Relaxed surfaces of NiHCu (P4/mmm)

Miller indices refer to the conventional cell with roughly a = 2.6 Å, c = 3.6 Å. A slab's termination, or an adsorbate's site, needn't be the most stable one. Unless it was free, the lattice is the bulk crystal's, which may come from another functional.

A (001) slab (2 Cu, 2 H and 2 Ni atoms), relaxed in RPBE with the first 3 atoms held:
6
Lattice="2.5803 0 0 0 2.5803 0 0 0 19.9382" pbc="T T F"
H 1.29 1.29 5.559
Ni 0 0 5.909
Cu 1.29 1.29 7.753
H 1.29 1.29 9.616
Ni 0 0 9.733
Cu 1.29 1.29 11.612

A (001) slab (2 Cu, 2 H and 2 Ni atoms), relaxed in RPBE with the first 3 atoms held:
6
Lattice="2.5803 0 0 0 2.5803 0 0 0 19.9382" pbc="T T F"
Cu 1.29 1.29 5.846
Ni 0 0 7.753
H 1.29 1.29 7.753
Cu 1.29 1.29 9.687
Ni 0 0 11.53
H 1.29 1.29 11.88

A (001) slab with H added as an adsorbate (8 Cu, 9 H and 8 Ni atoms), relaxed in RPBE with the first 12 atoms held:
25
Lattice="5.1607 0 0 0 5.1607 0 0 0 19.9382" pbc="T T F"
H 1.29 1.29 5.559
H 3.87 1.29 5.559
H 1.29 3.87 5.559
H 3.87 3.87 5.559
Ni 0 0 5.909
Ni 2.58 0 5.909
Ni 0 2.58 5.909
Ni 2.58 2.58 5.909
Cu 1.29 1.29 7.753
Cu 3.87 1.29 7.753
Cu 1.29 3.87 7.753
Cu 3.87 3.87 7.753
Ni 0 0 9.637
H 1.284 1.284 9.634
H 3.877 1.284 9.634
H 1.284 3.877 9.634
H 3.877 3.877 9.634
Ni 2.58 0 9.686
Ni 0 2.58 9.686
Ni 2.58 2.58 9.843
Cu 1.272 1.272 11.634
Cu 3.889 1.272 11.634
Cu 1.272 3.889 11.634
Cu 3.889 3.889 11.634
H 0 0 12.218

A (001) slab with H added as an adsorbate (8 Cu, 9 H and 8 Ni atoms), relaxed in RPBE with the first 12 atoms held:
25
Lattice="5.1607 0 0 0 5.1607 0 0 0 19.9382" pbc="T T F"
H 1.29 1.29 5.559
H 3.87 1.29 5.559
H 1.29 3.87 5.559
H 3.87 3.87 5.559
Ni 0 0 5.909
Ni 2.58 0 5.909
Ni 0 2.58 5.909
Ni 2.58 2.58 5.909
Cu 1.29 1.29 7.753
Cu 3.87 1.29 7.753
Cu 1.29 3.87 7.753
Cu 3.87 3.87 7.753
H 1.297 3.87 9.609
H 3.864 3.87 9.609
H 1.278 1.29 9.667
H 3.882 1.29 9.667
Ni 0 2.59 9.664
Ni 0 5.151 9.664
Ni 2.58 0.014 9.761
Ni 2.58 2.566 9.761
Cu 1.294 3.87 11.581
Cu 3.867 3.87 11.581
Cu 1.258 1.29 11.657
Cu 3.902 1.29 11.657
H 0 1.29 12.726

A (001) slab with H added as an adsorbate (8 Cu, 9 H and 8 Ni atoms), relaxed in RPBE with the first 12 atoms held:
25
Lattice="5.1607 0 0 0 5.1607 0 0 0 19.9382" pbc="T T F"
H 1.29 1.29 5.559
H 3.87 1.29 5.559
H 1.29 3.87 5.559
H 3.87 3.87 5.559
Ni 0 0 5.909
Ni 2.58 0 5.909
Ni 0 2.58 5.909
Ni 2.58 2.58 5.909
Cu 1.29 1.29 7.753
Cu 3.87 1.29 7.753
Cu 1.29 3.87 7.753
Cu 3.87 3.87 7.753
H 3.87 1.29 9.629
H 1.29 3.87 9.629
H 3.87 3.87 9.593
Ni 2.582 2.582 9.711
Ni 5.159 2.582 9.711
Ni 2.582 5.159 9.711
Ni 5.159 5.159 9.711
H 1.29 1.29 9.77
Cu 1.29 1.29 11.649
Cu 3.87 1.29 11.626
Cu 1.29 3.87 11.626
Cu 3.87 3.87 11.568
H 1.29 1.29 13.159

A (101) slab (8 Cu, 8 H and 8 Ni atoms), relaxed in RPBE:
24
Lattice="5.1607 0 0 2.5803 4.6476 0 0 0 22.7244" pbc="T T F"
H 3.87 0.724 7.282
Cu 6.451 3.782 8.117
Ni 2.603 1.357 8.222
Ni 5.138 1.357 8.222
Cu 3.87 3.789 8.153
H 1.29 2.165 8.954
H 3.87 2.186 9.15
Cu 1.29 0.545 10.303
Cu 3.87 0.531 10.328
Ni 2.58 2.877 10.276
Ni 5.16 2.877 10.276
H 6.451 3.563 11.341
H 3.87 3.6 11.384
Cu 1.29 1.97 12.422
Cu 3.87 1.985 12.396
Ni 2.58 4.286 12.448
Ni 5.161 4.286 12.448
H 3.87 0.33 13.575
H 1.29 0.351 13.77
Ni 2.603 1.158 14.502
Ni 5.138 1.158 14.502
Cu 3.87 3.381 14.607
Cu 6.451 3.374 14.571
H 3.87 1.791 15.443

A (101) slab with H added as an adsorbate (8 Cu, 9 H and 8 Ni atoms), relaxed in RPBE with the first 13 atoms held:
25
Lattice="5.1607 0 0 2.5803 4.6476 0 0 0 22.7244" pbc="T T F"
H 3.87 0.724 6.032
Cu 3.87 3.789 6.903
Cu 6.451 3.782 6.867
Ni 2.603 1.357 6.972
Ni 5.138 1.357 6.972
H 1.29 2.165 7.704
H 3.87 2.186 7.9
Ni 2.58 2.877 9.026
Ni 5.16 2.877 9.026
Cu 1.29 0.545 9.053
Cu 3.87 0.531 9.078
H 3.87 3.6 10.134
H 6.451 3.563 10.091
Cu 1.29 1.969 11.144
Cu 3.871 1.975 11.156
Ni 2.581 4.282 11.209
Ni 5.16 4.283 11.209
H 1.29 0.336 12.378
H 3.871 0.338 12.396
Ni 2.58 1.168 13.291
Ni 5.161 1.169 13.29
Cu 6.451 3.381 13.346
Cu 3.871 3.387 13.356
H 1.29 1.773 14.204
H 3.871 1.779 14.2

A (101) slab with H added as an adsorbate (8 Cu, 9 H and 8 Ni atoms), relaxed in RPBE with the first 13 atoms held:
25
Lattice="5.1607 0 0 2.5803 4.6476 0 0 0 22.7244" pbc="T T F"
H 3.87 0.724 6.032
Cu 3.87 3.789 6.903
Cu 6.451 3.782 6.867
Ni 2.603 1.357 6.972
Ni 5.138 1.357 6.972
H 1.29 2.165 7.704
H 3.87 2.186 7.9
Ni 2.58 2.877 9.026
Ni 5.16 2.877 9.026
Cu 1.29 0.545 9.053
Cu 3.87 0.531 9.078
H 3.87 3.6 10.134
H 6.451 3.563 10.091
Cu 1.292 1.986 11.194
Cu 3.876 2.001 11.169
Ni 2.578 4.3 11.156
Ni 5.158 4.285 11.208
H 3.859 0.379 12.213
H 1.335 0.415 12.369
Ni 2.616 1.149 13.253
Ni 5.154 1.1 13.304
Cu 3.872 3.411 13.437
Cu 6.466 3.389 13.374
H 3.895 1.803 14.189
H 2.578 4.363 14.21
